Relaxed point defects in Cs3NbTe4 (Pnma)

Each is one defect in a periodic cell, named by the atoms that it adds and removes. Nearby atoms may have rearranged, and its site needn't be the most stable one. Unless it was free, the lattice is the bulk crystal's, which may come from another functional.

One Te vacancy (Cs24Nb8Te31, charge +2), relaxed in r2SCAN:
63
Lattice="11.0163 0 11.005 -11.0163 0 11.005 0 -12.7037 11.005" pbc="T T T"
Cs -0.587 -0.552 2.257
Te -1.886 -1.074 6.083
Cs 1.53 -3.337 6.545
Cs 0.53 -6.957 8.835
Cs -3.929 -3.547 9.88
Cs 7.136 -2.96 9.864
Te 0.075 -3.276 10.257
Te 3.829 -5.431 10.518
Te -7.175 -1.119 10.454
Te 3.689 -1.073 10.525
Nb -2.521 -9.534 10.798
Nb 2.507 -3.283 11.266
Te -3.735 -7.327 11.494
Te -0.115 -9.558 11.849
Cs 3.431 -9.108 12.326
Cs -0.603 -5.792 13.255
Cs -0.286 -0.681 13.412
Te -3.239 -3.023 13.625
Te 7.78 -3.206 13.675
Te -8.748 -3.132 13.835
Te 2.361 -3.34 13.873
Cs -5.965 -5.756 14.246
Cs 4.994 -0.572 14.231
Cs -6.082 -0.531 14.246
Cs 5.146 -5.867 14.301
Cs -1.566 -9.46 15.436
Te 5.572 -9.59 15.626
Te -5.444 -9.526 15.736
Te 1.881 -7.38 15.848
Te 1.795 -11.647 15.878
Te -9.044 -7.276 16.14
Nb -3.091 -3.109 16.245
Nb 7.911 -3.248 16.287
Nb 3.118 -9.538 16.646
Nb -7.824 -9.482 16.851
Te -1.874 -5.321 16.953
Te 9.149 -5.425 17.056
Te -1.799 -1.001 17.088
Te 5.461 -3.302 17.246
Te -5.525 -3.09 17.242
Cs 1.546 -3.13 17.577
Cs -5.258 -12.399 18.477
Cs -5.104 -6.743 18.529
Cs 5.996 -12.162 18.747
Cs 5.975 -6.96 18.731
Te 8.736 -9.567 19.213
Te -2.402 -9.722 19.301
Te 3.188 -9.539 19.263
Te -7.594 -9.53 19.464
Cs 0.527 -6.799 19.615
Cs 0.63 -12.309 19.664
Te 0.032 -3.151 21.231
Te 3.592 -5.471 21.551
Nb -2.601 -9.21 21.784
Te -3.338 -6.79 22.047
Nb 2.462 -3.209 22.237
Te 7.223 -11.688 22.543
Te -0.288 -9.558 22.853
Cs 3.99 -9.443 23.045
Cs -0.382 -5.741 24.361
Cs -1.369 -9.364 26.723
Te 1.899 -11.631 27.097
Cs 0.574 -12.144 30.855

One Te vacancy (Cs24Nb8Te31, charge +1, atomic moments summing to 0.8 μB), loosely relaxed in r2SCAN:
63
Lattice="11.0163 0 11.005 -11.0163 0 11.005 0 -12.7037 11.005" pbc="T T T"
Cs -0.567 -0.533 2.274
Te -1.846 -1.1 6.094
Cs 1.539 -3.302 6.58
Cs 0.503 -6.932 8.801
Cs -3.954 -3.538 9.875
Cs 7.062 -3.06 9.921
Te -0.019 -3.182 10.248
Te 3.683 -5.357 10.442
Te -7.177 -1.118 10.441
Te 3.658 -1.024 10.52
Nb -2.482 -9.536 10.794
Nb 2.42 -3.211 11.243
Te -3.713 -7.339 11.502
Te -0.071 -9.546 11.834
Cs 3.724 -9.136 12.184
Cs -0.585 -5.79 13.245
Cs -0.382 -0.603 13.347
Te -3.27 -3.028 13.62
Te 7.798 -3.185 13.682
Te -8.738 -3.125 13.842
Te 2.29 -3.271 13.854
Cs 5.117 -5.834 14.237
Cs -6.069 -0.477 14.199
Cs -5.971 -5.776 14.272
Cs 4.981 -0.57 14.252
Cs -1.545 -9.466 15.473
Te 5.565 -9.571 15.669
Te -5.459 -9.529 15.717
Te 1.8 -11.65 15.932
Te 1.892 -7.352 15.889
Te -9.081 -7.315 16.088
Nb -3.105 -3.1 16.238
Nb 7.921 -3.247 16.288
Nb 3.116 -9.525 16.68
Nb -7.849 -9.508 16.809
Te -1.882 -5.311 16.934
Te 9.148 -5.439 17.037
Te -1.811 -0.985 17.064
Te 5.469 -3.281 17.247
Te -5.53 -3.096 17.253
Cs 1.536 -3.178 17.57
Cs -5.179 -12.351 18.529
Cs -5.025 -6.815 18.639
Cs 5.975 -6.948 18.728
Cs 5.996 -12.168 18.765
Te -2.418 -9.785 19.22
Te 8.749 -9.571 19.201
Te 3.223 -9.52 19.292
Te -7.639 -9.529 19.418
Cs 0.585 -12.224 19.705
Cs 0.45 -6.875 19.662
Te 0.02 -3.137 21.236
Te 3.575 -5.465 21.548
Nb -2.331 -9.169 21.722
Nb 2.451 -3.203 22.24
Te -3.507 -6.954 22.305
Te 7.263 -11.685 22.558
Te -0.062 -9.656 22.911
Cs 3.966 -9.477 23.065
Cs -0.386 -5.784 24.338
Cs -1.405 -9.424 26.638
Te 1.888 -11.675 27.085
Cs 0.582 -12.151 30.842

One Cs vacancy (Cs23Nb8Te32, charge -1), relaxed in r2SCAN:
63
Lattice="11.0163 0 11.005 -11.0163 0 11.005 0 -12.7037 11.005" pbc="T T T"
Cs -0.569 -0.54 2.273
Te -1.875 -1.055 5.972
Cs 1.528 -3.193 6.541
Cs 0.549 -6.916 8.787
Cs -3.977 -3.31 9.938
Cs 7.046 -3.08 9.932
Te 3.705 -5.176 10.247
Te -0.041 -3.163 10.22
Te -7.293 -1.19 10.256
Te 3.618 -0.9 10.556
Nb -2.418 -9.527 10.782
Nb 2.407 -3.129 11.191
Te -3.671 -7.345 11.529
Te 0 -9.533 11.793
Cs -0.554 -5.796 13.269
Cs -0.434 -0.541 13.282
Te 7.688 -3.287 13.663
Te -3.331 -3.051 13.663
Te 2.301 -3.282 13.803
Te -8.722 -3.062 13.813
Cs 4.871 -6.117 13.959
Cs -6.161 -0.224 13.972
Cs -6.011 -5.779 14.295
Cs 4.994 -0.564 14.297
Cs -1.494 -9.485 15.45
Te -5.448 -9.535 15.759
Te 5.491 -9.523 15.797
Te -9.134 -7.345 16.037
Te 1.796 -11.694 16.08
Te 1.82 -7.322 16.098
Nb 7.878 -3.24 16.269
Nb -3.141 -3.117 16.268
Nb -7.879 -9.524 16.789
Nb 3.068 -9.519 16.805
Te -1.902 -5.321 16.971
Te 9.173 -5.37 17.072
Te -1.822 -1.007 17.077
Te 5.457 -3.226 17.287
Te -5.561 -3.112 17.285
Cs 1.526 -3.22 17.542
Cs 5.988 -12.156 18.747
Cs -4.924 -12.142 18.801
Cs -4.937 -6.92 18.791
Cs 5.977 -6.9 18.754
Te -2.146 -9.531 19.143
Te 8.773 -9.531 19.176
Te -7.704 -9.533 19.388
Te 3.24 -9.531 19.414
Cs 0.488 -12.197 19.764
Cs 0.474 -6.857 19.769
Te -0.043 -3.167 21.23
Te 3.591 -5.465 21.575
Nb -2.29 -9.517 21.758
Nb 2.403 -3.221 22.206
Te -3.516 -11.694 22.502
Te 7.326 -11.694 22.537
Te -3.488 -7.309 22.467
Te 0.13 -9.522 22.805
Cs 4.019 -9.508 23.119
Cs -0.425 -5.8 24.291
Cs -1.552 -9.504 26.429
Te 1.857 -11.683 27.036
Cs 0.56 -12.144 30.799

One Nb vacancy (Cs24Nb7Te32, charge -5), relaxed in r2SCAN:
63
Lattice="11.0163 0 11.005 -11.0163 0 11.005 0 -12.7037 11.005" pbc="T T T"
Cs -0.497 -0.471 2.349
Te -1.798 -1.067 6.079
Cs 1.49 -3.534 6.688
Cs -0.221 -7.098 9.252
Cs -4.12 -2.725 9.896
Te -0.181 -3.082 10.297
Te 3.631 -1.28 10.26
Te 3.343 -5.548 10.469
Te -7.688 -0.805 10.467
Te -3.445 -5.956 11.171
Nb 2.267 -3.26 11.215
Te 7.546 -0.389 11.161
Cs 3.628 -9.499 12.142
Te -0.009 -9.518 12.227
Cs -0.473 -5.848 13.334
Cs -0.585 -0.505 13.33
Te 7.742 -3.211 13.68
Te -3.304 -3.131 13.683
Te -8.798 -3.248 13.848
Cs -5.999 -5.9 13.888
Te 2.236 -3.09 13.85
Cs 5.025 -0.451 13.889
Cs 4.932 -5.816 14.279
Cs -6.129 -0.524 14.285
Cs -1.287 -9.416 15.613
Te -5.378 -9.531 15.682
Te 5.534 -9.528 15.747
Te -9.06 -7.322 15.97
Te 1.893 -11.666 16.173
Te 1.96 -7.275 16.216
Nb -3.144 -3.178 16.266
Nb 7.887 -3.209 16.265
Nb -7.843 -9.526 16.681
Nb 3.19 -9.5 16.896
Te -1.854 -5.363 17.044
Te 9.135 -5.41 16.962
Te -1.854 -1.019 17.002
Te -5.611 -3.226 17.225
Te 5.42 -3.136 17.224
Cs 1.507 -2.922 17.693
Cs -5.075 -12.173 18.661
Cs -5.094 -6.91 18.676
Cs 6.051 -12.295 18.777
Cs 6.047 -6.771 18.79
Te 8.446 -9.539 18.872
Te -2.294 -9.544 19.199
Te -7.797 -9.552 19.287
Te 3.428 -9.532 19.511
Cs 0.587 -12.156 19.79
Cs 0.573 -6.91 19.809
Cs -4.12 -3.633 20.891
Te 3.62 -5.07 21.268
Te -0.194 -3.27 21.293
Nb -2.494 -9.539 21.806
Nb 2.251 -3.09 22.218
Cs 7.271 -9.547 22.419
Te -3.794 -11.69 22.536
Te -3.769 -7.371 22.529
Te -0.071 -9.546 22.812
Cs -0.567 -5.852 24.307
Cs -1.433 -9.47 26.574
Te 1.928 -11.695 26.926
Cs -0.223 -11.96 31.272

One Nb vacancy (Cs24Nb7Te32, charge -4, atomic moments summing to 0.6 μB), relaxed in r2SCAN:
63
Lattice="11.0163 0 11.005 -11.0163 0 11.005 0 -12.7037 11.005" pbc="T T T"
Cs -0.346 -0.437 2.4
Te -1.809 -1.055 6.095
Cs 1.481 -3.511 6.681
Cs -0.114 -7.107 9.217
Cs -4.108 -2.766 9.833
Te 3.609 -1.282 10.2
Te -0.178 -3.114 10.29
Te 3.362 -5.541 10.49
Te -7.656 -0.802 10.51
Te -3.392 -6.039 11.208
Nb 2.271 -3.26 11.204
Te 7.64 -0.364 11.219
Te 0.012 -9.517 12.217
Cs 3.641 -9.514 12.164
Cs -0.618 -0.523 13.309
Cs -0.339 -5.871 13.379
Te -3.29 -3.215 13.633
Te 7.756 -3.09 13.61
Te -8.781 -3.276 13.844
Te 2.256 -3.065 13.832
Cs -6.066 -5.964 13.896
Cs 4.959 -0.382 13.88
Cs 4.958 -5.788 14.259
Cs -6.096 -0.549 14.276
Cs -1.289 -9.408 15.62
Te -5.43 -9.53 15.699
Te 5.54 -9.52 15.752
Te -9.126 -7.323 16.006
Te 1.918 -11.665 16.195
Te 1.977 -7.26 16.241
Nb -3.155 -3.243 16.23
Nb 7.872 -3.149 16.213
Nb -7.893 -9.523 16.703
Nb 3.201 -9.491 16.913
Te 9.078 -5.374 16.899
Te -1.901 -1.06 16.951
Te -1.856 -5.391 17.056
Te -5.623 -3.277 17.169
Te 5.407 -3.083 17.16
Cs 1.492 -2.981 17.674
Cs -5.096 -12.161 18.678
Cs -5.109 -6.918 18.695
Cs 6.036 -12.306 18.757
Cs 6.03 -6.75 18.785
Te 8.383 -9.545 19.034
Te -2.288 -9.537 19.202
Te -7.847 -9.553 19.311
Te 3.451 -9.534 19.52
Cs 0.563 -12.134 19.804
Cs 0.563 -6.927 19.839
Cs -4.116 -3.596 20.827
Te 3.618 -5.062 21.232
Te -0.177 -3.243 21.289
Nb -2.521 -9.537 21.806
Nb 2.266 -3.084 22.22
Te -3.809 -11.704 22.517
Cs 7.302 -9.546 22.493
Te -3.8 -7.362 22.509
Te -0.114 -9.541 22.844
Cs -0.602 -5.832 24.285
Cs -1.496 -9.474 26.646
Te 1.873 -11.691 26.957
Cs -0.11 -11.953 31.242

One interstitial Te atom (Cs24Nb8Te33, charge -2), relaxed in r2SCAN:
65
Lattice="11.0163 0 11.005 -11.0163 0 11.005 0 -12.7037 11.005" pbc="T T T"
Cs -0.549 -0.484 2.318
Te -1.884 -1.037 6.041
Cs 1.504 -3.07 6.583
Cs 0.462 -6.877 8.761
Cs 6.976 -3.422 9.936
Cs -4.006 -3.182 9.885
Te -0.074 -3.23 10.234
Te 3.663 -1.131 10.411
Te -7.405 -1.023 10.445
Te 3.56 -5.444 10.541
Nb -2.443 -9.525 10.831
Nb 2.342 -3.235 11.246
Te -3.686 -7.339 11.552
Te -0.01 -9.542 11.839
Cs 3.987 -9.35 12.117
Cs -0.528 -5.848 13.297
Cs -0.672 -0.455 13.312
Te 7.723 -3.119 13.639
Te -3.266 -3.221 13.685
Te -8.862 -3.175 13.826
Te 2.178 -3.162 13.858
Cs -6.05 -5.771 14.221
Cs 5.028 -5.825 14.215
Cs -6.05 -0.608 14.185
Cs 4.907 -0.541 14.205
Te -5.495 -9.459 15.676
Cs -1.463 -9.521 15.689
Te 1.911 -11.673 15.988
Te 5.539 -9.34 15.974
Te -9.098 -7.205 16.042
Te 1.83 -7.259 16.064
Nb -3.136 -3.255 16.294
Nb 7.876 -3.176 16.254
Nb -7.907 -9.437 16.729
Nb 3.074 -9.448 16.828
Te -1.925 -5.465 17.005
Te 9.138 -5.349 17.015
Te -1.812 -1.163 17.132
Te 5.422 -3.191 17.229
Te -5.58 -3.216 17.291
Cs 1.503 -3.444 17.599
Cs -5.112 -12.181 18.524
Cs 5.976 -12.183 18.736
Cs -5 -6.937 18.777
Cs 5.978 -6.842 18.846
Te 8.725 -9.541 19.228
Te -7.784 -9.511 19.341
Te -2.328 -9.544 19.289
Te 3.2 -9.504 19.442
Cs 0.444 -12.152 19.802
Cs 0.318 -6.943 19.859
Te -0.112 -3.127 21.219
Te -2.947 -12.426 21.421
Te 3.555 -5.342 21.461
Nb -2.468 -9.666 22.015
Nb 2.322 -3.16 22.22
Te -3.647 -7.21 22.302
Te 7.281 -11.675 22.564
Te 0.049 -9.452 22.834
Cs 3.881 -9.465 23.095
Te -3.697 -10.678 24.217
Cs -0.605 -5.813 24.224
Cs -1.38 -9.211 26.608
Te 1.818 -11.564 26.939
Cs 0.5 -12.175 30.724

One interstitial Te atom (Cs24Nb8Te33, charge -1, atomic moments summing to 0.7 μB), relaxed in r2SCAN:
65
Lattice="11.0163 0 11.005 -11.0163 0 11.005 0 -12.7037 11.005" pbc="T T T"
Cs -0.545 -0.488 2.295
Te -1.864 -1.03 6.055
Cs 1.497 -3.155 6.588
Cs 0.453 -6.881 8.755
Cs 6.995 -3.367 9.947
Cs -4.025 -3.194 9.921
Te -0.068 -3.208 10.246
Te 3.67 -1.115 10.425
Te 3.568 -5.431 10.531
Te -7.387 -1.011 10.491
Nb -2.453 -9.511 10.804
Nb 2.356 -3.224 11.249
Te -3.69 -7.323 11.532
Te -0.025 -9.528 11.82
Cs 3.853 -9.313 12.147
Cs -0.541 -5.824 13.279
Cs -0.589 -0.491 13.382
Te -3.286 -3.177 13.705
Te 7.723 -3.109 13.662
Te -8.87 -3.201 13.831
Te 2.196 -3.168 13.861
Cs -6.048 -5.777 14.236
Cs 5.011 -5.801 14.249
Cs 4.91 -0.518 14.204
Cs -6.154 -0.649 14.321
Cs -1.494 -9.49 15.607
Te -5.499 -9.45 15.697
Te 5.556 -9.43 15.858
Te 1.857 -11.657 16.003
Te 1.862 -7.286 16.015
Te -9.145 -7.224 16.025
Nb -3.139 -3.263 16.311
Nb 7.876 -3.164 16.273
Nb -7.921 -9.428 16.73
Nb 3.098 -9.47 16.788
Te -1.923 -5.478 16.998
Te 9.119 -5.348 17.011
Te -1.826 -1.167 17.15
Te -5.573 -3.239 17.326
Te 5.433 -3.173 17.264
Cs 1.503 -3.414 17.586
Cs -5.111 -12.164 18.569
Cs 5.999 -12.185 18.765
Cs -4.989 -6.94 18.822
Cs 5.989 -6.857 18.806
Te -2.292 -9.492 19.232
Te 8.74 -9.533 19.201
Te -7.784 -9.509 19.341
Te 3.235 -9.51 19.401
Cs 0.529 -12.15 19.803
Cs 0.409 -6.921 19.792
Te -0.09 -3.15 21.215
Te 3.584 -5.337 21.465
Te -2.943 -12.371 21.553
Nb -2.431 -9.619 21.905
Nb 2.339 -3.164 22.227
Te -3.671 -7.301 22.449
Te 7.282 -11.658 22.565
Te 0.029 -9.402 22.832
Cs 3.918 -9.432 23.089
Te -3.804 -10.858 24.023
Cs -0.603 -5.789 24.243
Cs -1.45 -9.278 26.545
Te 1.818 -11.562 26.935
Cs 0.512 -12.163 30.725

One interstitial Cs atom (Cs25Nb8Te32, charge +1), relaxed in r2SCAN:
65
Lattice="11.0163 0 11.005 -11.0163 0 11.005 0 -12.7037 11.005" pbc="T T T"
Cs -0.589 -0.546 2.307
Te -1.684 -1.032 6.031
Cs 1.566 -3.281 6.357
Cs 0.394 -6.912 8.705
Te -7.409 -1.517 9.495
Te 3.646 -4.952 9.603
Cs -3.992 -3.216 10.02
Cs 6.995 -3.094 10.012
Te -0.081 -3.159 10.212
Te 3.526 -0.826 10.659
Nb -2.457 -9.579 10.829
Nb 2.41 -3.16 11.023
Te -3.711 -7.435 11.625
Te 0.004 -9.579 11.811
Cs 3.424 -7.622 12.124
Cs -0.616 -5.859 13.295
Cs -0.346 -0.682 13.293
Te -8.413 -2.647 13.531
Te 2.543 -3.717 13.583
Te -3.247 -3.265 13.696
Te 7.812 -3.136 13.683
Cs -6.104 -5.796 14.291
Cs 4.92 -0.628 14.304
Cs 5.551 -5.92 14.761
Cs -5.445 -0.45 14.804
Cs -1.48 -9.528 15.547
Te -5.482 -9.565 15.77
Te 5.631 -9.508 15.813
Te 1.957 -11.687 15.901
Te 1.97 -7.324 15.969
Te -9.14 -7.399 16.075
Nb -3.039 -3.289 16.298
Nb 8.019 -3.158 16.288
Nb 3.172 -9.524 16.736
Nb -7.879 -9.559 16.852
Te -1.751 -5.445 17.014
Te 9.164 -5.419 16.965
Te -1.865 -1.053 16.996
Te -5.447 -3.322 17.335
Te 5.606 -3.109 17.323
Cs 1.547 -3.254 17.351
Cs -4.837 -12.157 18.677
Cs -4.836 -7.003 18.762
Cs 5.972 -12.232 18.891
Cs 5.999 -6.849 18.921
Te 8.664 -9.558 19.227
Te -2.214 -9.595 19.277
Te 3.253 -9.559 19.346
Te -7.715 -9.566 19.483
Cs 0.525 -12.178 19.728
Cs 0.473 -6.975 19.751
Te -0.109 -3.274 21.24
Te 3.481 -5.634 21.667
Nb -2.442 -9.631 21.88
Nb 2.4 -3.275 21.996
Te -3.645 -11.867 22.566
Te 7.303 -11.734 22.597
Te -3.71 -7.465 22.645
Te -0.01 -9.604 22.866
Cs -7.519 -11.515 23.049
Cs 3.933 -9.587 23.145
Cs -0.373 -5.801 24.257
Cs -1.433 -9.503 26.502
Te 1.86 -11.696 27.051
Cs 0.383 -12.225 30.702

One interstitial Nb atom (Cs24Nb9Te32, charge +5), loosely relaxed in r2SCAN:
65
Lattice="11.0163 0 11.005 -11.0163 0 11.005 0 -12.7037 11.005" pbc="T T T"
Cs 1.75 -3.54 6.681
Te -1.762 -1.768 6.79
Cs 0.465 -7.014 8.636
Cs 6.992 -3.347 9.984
Cs -3.916 -2.833 9.958
Te -0.063 -3.268 10.163
Te 3.628 -5.429 10.281
Te 3.643 -1.095 10.376
Nb 2.397 -3.274 11.1
Nb -8.709 -2.364 11.457
Te -3.597 -7.927 11.827
Te 0.102 -10.332 11.957
Nb 1.476 -12.564 12.73
Cs -0.354 -5.901 12.935
Cs -0.508 -0.594 13.068
Te -3.176 -3.509 13.583
Te 2.261 -3.328 13.702
Te 7.909 -3.043 13.92
Te -8.341 -2.673 13.979
Cs -6.061 -5.92 14.113
Cs 5.175 -5.813 14.179
Cs 4.835 -0.752 14.227
Cs -5.3 -0.388 14.363
Cs -2.099 -12.287 14.801
Te 1.961 -11.941 15.358
Cs -1.825 -8.451 15.451
Te -5.434 -9.701 15.633
Te 1.948 -7.532 15.61
Te 5.64 -9.48 15.667
Te -9.088 -7.389 15.934
Nb -3.032 -3.231 16.182
Nb 3.169 -9.663 16.39
Nb 7.864 -3.552 16.499
Nb -7.877 -9.605 16.631
Te -1.94 -0.905 16.681
Te 8.886 -5.908 16.904
Te -5.464 -3.286 17.158
Te -1.666 -5.18 17.25
Cs 1.474 -2.967 17.285
Te 5.376 -3.396 17.362
Cs 6.019 -12.353 18.641
Cs -4.987 -6.96 18.616
Cs -4.958 -12.193 18.689
Te 3.133 -9.798 18.976
Te -2.128 -9.562 18.983
Cs 5.895 -7.007 19.078
Te -7.783 -9.665 19.248
Te 8.723 -9.684 19.26
Cs 0.666 -6.989 19.599
Cs 0.427 -12.286 19.867
Te 3.223 -4.197 20.863
Nb -2.301 -9.413 21.592
Nb 8.606 -9.997 21.818
Te -7.49 -12.678 21.982
Te 7.303 -12.158 22.326
Te -3.432 -7.152 22.271
Te -3.639 -11.529 22.381
Te -0.288 -1.621 22.592
Te 0.093 -9.457 22.659
Cs -6.799 -9.007 22.896
Cs 3.872 -10.049 23.033
Cs -0.398 -5.72 24.277
Cs -1.447 -9.556 26.353
Te 1.829 -11.694 26.773
Cs 0.462 -12.225 30.349

One interstitial Nb atom (Cs24Nb9Te32, charge +3), loosely relaxed in r2SCAN:
65
Lattice="11.0163 0 11.005 -11.0163 0 11.005 0 -12.7037 11.005" pbc="T T T"
Te -1.025 -1.197 5.145
Cs 1.974 -3.348 7.132
Cs 0.498 -6.77 8.521
Cs 6.877 -3.265 9.758
Cs -4.308 -3.165 10.227
Te -0.081 -3.195 10.304
Te 3.625 -5.372 10.413
Te 3.667 -1.078 10.379
Nb -2.503 -9.169 10.641
Te -7.893 -1.067 10.83
Nb 2.399 -3.203 11.235
Te -0.033 -8.983 11.533
Te -3.852 -7.102 11.493
Nb -8.975 -3.208 11.816
Cs -0.116 -12.378 12.758
Cs -0.518 -5.656 13.305
Cs -0.528 -0.724 13.295
Te 7.676 -2.963 13.458
Te -3.347 -3.18 13.738
Te 2.391 -3.179 13.841
Cs 5.125 -5.865 14.117
Cs 4.939 -0.389 14.106
Nb 10.399 -3.181 14.248
Cs -5.929 -5.932 14.495
Te -8.866 -3.193 14.474
Cs -5.952 -0.415 14.467
Cs -1.537 -9.177 15.351
Te 1.858 -11.396 15.74
Te -5.45 -9.65 15.797
Te 5.605 -9.378 15.783
Te -9.135 -7.511 15.907
Te 9.783 -5.245 15.971
Nb 8.123 -3.125 16.023
Te 2 -7.081 16.084
Nb -3.094 -3.171 16.323
Nb 3.151 -9.347 16.715
Nb -7.889 -9.643 16.77
Te -1.854 -5.346 17.083
Te -1.829 -1.002 17.053
Te 5.842 -3.153 17.313
Te -5.515 -3.15 17.31
Cs 1.515 -3.176 17.507
Cs 6.08 -12.065 18.798
Cs -4.93 -7.033 18.822
Cs -5.316 -12.285 18.861
Cs 5.686 -6.753 18.854
Te -2.381 -9.931 19.017
Te 8.598 -9.159 19.03
Te 3.201 -9.583 19.322
Cs 0.594 -12.345 19.445
Te -7.804 -9.5 19.379
Cs 0.291 -7.178 19.643
Nb -2.452 -9.911 21.634
Te 3.196 -5.318 21.848
Te -0.563 -3.253 22.337
Te -3.862 -11.935 22.495
Te 7.466 -11.435 22.457
Te 0.023 -10.166 22.491
Te -3.424 -7.614 22.46
Cs 3.984 -9.562 23.054
Cs -7.041 -9.433 23.105
Cs 0.084 -6.799 23.77
Cs -1.546 -9.836 26.335
Te 1.903 -11.851 27.084
Cs 0.279 -11.884 30.648

One interstitial Nb atom (Cs24Nb9Te32, charge +4, atomic moments summing to 0.8 μB), loosely relaxed in r2SCAN:
65
Lattice="11.0163 0 11.005 -11.0163 0 11.005 0 -12.7037 11.005" pbc="T T T"
Cs 1.696 -3.553 6.707
Te -1.793 -1.701 6.75
Cs 0.495 -7.01 8.629
Cs -3.883 -2.939 9.899
Cs 6.983 -3.345 9.988
Te -0.034 -3.311 10.166
Te 3.643 -5.449 10.313
Te 3.659 -1.112 10.394
Te -7.501 -0.032 10.972
Nb 2.407 -3.291 11.128
Nb -8.773 -2.391 11.456
Te -3.59 -7.9 11.835
Te 0.078 -10.335 11.989
Nb 1.464 -12.612 12.744
Cs -0.363 -5.863 12.985
Cs -0.487 -0.615 13.071
Te -3.193 -3.463 13.573
Te 2.275 -3.329 13.732
Te 7.949 -3.042 13.882
Te -8.528 -2.591 14.021
Cs -6.087 -5.859 14.089
Cs 5.204 -5.777 14.151
Cs 4.863 -0.783 14.24
Cs -5.367 -0.39 14.377
Cs -2.112 -12.297 14.764
Te 1.96 -11.826 15.356
Cs -1.736 -8.502 15.464
Te -5.402 -9.695 15.625
Te 5.633 -9.454 15.655
Te 1.999 -7.382 15.726
Te -9.061 -7.388 15.92
Nb -3.053 -3.214 16.176
Nb 3.162 -9.582 16.408
Nb 7.88 -3.525 16.467
Nb -7.845 -9.602 16.616
Te -1.938 -0.903 16.696
Te 8.933 -5.871 16.891
Te -1.687 -5.185 17.21
Te -5.481 -3.265 17.162
Te 5.401 -3.409 17.349
Cs 1.498 -3.033 17.312
Cs 6.015 -12.329 18.64
Cs -4.975 -6.951 18.62
Cs -4.955 -12.22 18.695
Te 3.151 -9.787 18.994
Te -2.15 -9.615 18.99
Cs 5.906 -6.983 18.995
Te -7.757 -9.657 19.236
Te 8.739 -9.654 19.262
Cs 0.598 -7.046 19.578
Cs 0.454 -12.325 19.855
Te 3.095 -4.363 21.017
Nb -2.295 -9.46 21.602
Nb 8.612 -9.973 21.822
Te 7.299 -12.135 22.305
Te -3.419 -7.194 22.279
Te -3.635 -11.572 22.394
Te -0.325 -1.602 22.48
Te 0.111 -9.49 22.653
Cs -6.791 -9.04 22.895
Cs 3.886 -10.06 23.038
Cs -0.386 -5.719 24.251
Cs -1.44 -9.533 26.348
Te 1.856 -11.69 26.759
Cs 0.482 -12.177 30.33

One interstitial Nb atom (Cs24Nb9Te32, charge +2, atomic moments summing to 0.8 μB), loosely relaxed in r2SCAN:
65
Lattice="11.0163 0 11.005 -11.0163 0 11.005 0 -12.7037 11.005" pbc="T T T"
Te -0.867 -1.467 5.339
Cs 1.954 -3.655 7.018
Cs 0.409 -6.852 8.637
Cs 6.866 -3.436 9.878
Cs -4.421 -3.119 10.226
Te -0.083 -3.222 10.288
Te 3.684 -1.178 10.337
Te 3.583 -5.479 10.469
Nb -2.534 -9.182 10.675
Te -7.961 -1.076 10.784
Nb 2.387 -3.263 11.227
Te -3.81 -7.044 11.467
Te -0.071 -9.098 11.618
Cs 3.929 -9.412 12.156
Cs -0.357 -12.522 12.902
Cs -0.514 -5.676 13.308
Cs -0.548 -0.723 13.288
Te 7.712 -2.483 13.438
Te -3.348 -3.183 13.755
Te 2.368 -3.199 13.834
Cs 5.312 -5.735 14.114
Nb 10.39 -3.311 14.074
Cs 4.778 -0.328 14.088
Te -8.885 -3.136 14.426
Cs -6.012 -0.436 14.43
Cs -5.968 -5.856 14.481
Cs -1.499 -9.113 15.404
Te 1.841 -11.279 15.659
Te 5.647 -9.378 15.748
Te 9.447 -5.413 15.749
Te -5.483 -9.585 15.782
Nb 8.122 -3.106 15.958
Te -9.114 -7.378 16.087
Te 2.1 -6.992 16.088
Nb -3.084 -3.165 16.344
Nb 3.193 -9.297 16.679
Nb -7.898 -9.572 16.822
Te -1.801 -1 17.045
Te -1.815 -5.334 17.09
Te -5.499 -3.145 17.347
Te 5.831 -3.095 17.282
Cs 1.58 -3.149 17.547
Cs -5.242 -12.263 18.812
Cs 6.076 -12.103 18.794
Cs -4.908 -7.038 18.828
Cs 5.768 -6.716 18.781
Te -2.323 -9.909 19.018
Te 8.595 -9.231 19.065
Te 3.243 -9.559 19.286
Cs 0.676 -12.372 19.389
Te -7.772 -9.53 19.429
Cs 0.353 -7.128 19.689
Nb -2.405 -9.901 21.633
Te 3.27 -5.358 21.851
Te -0.573 -3.44 22.228
Te -3.86 -11.901 22.481
Te 7.309 -11.372 22.488
Te 0.068 -10.212 22.481
Te -3.335 -7.593 22.466
Nb 2.014 -3.257 22.781
Cs 3.991 -9.397 23.015
Cs 0.242 -6.862 23.823
Cs -1.537 -9.712 26.335
Te 1.812 -11.719 27.087
Cs 0.291 -11.912 30.703
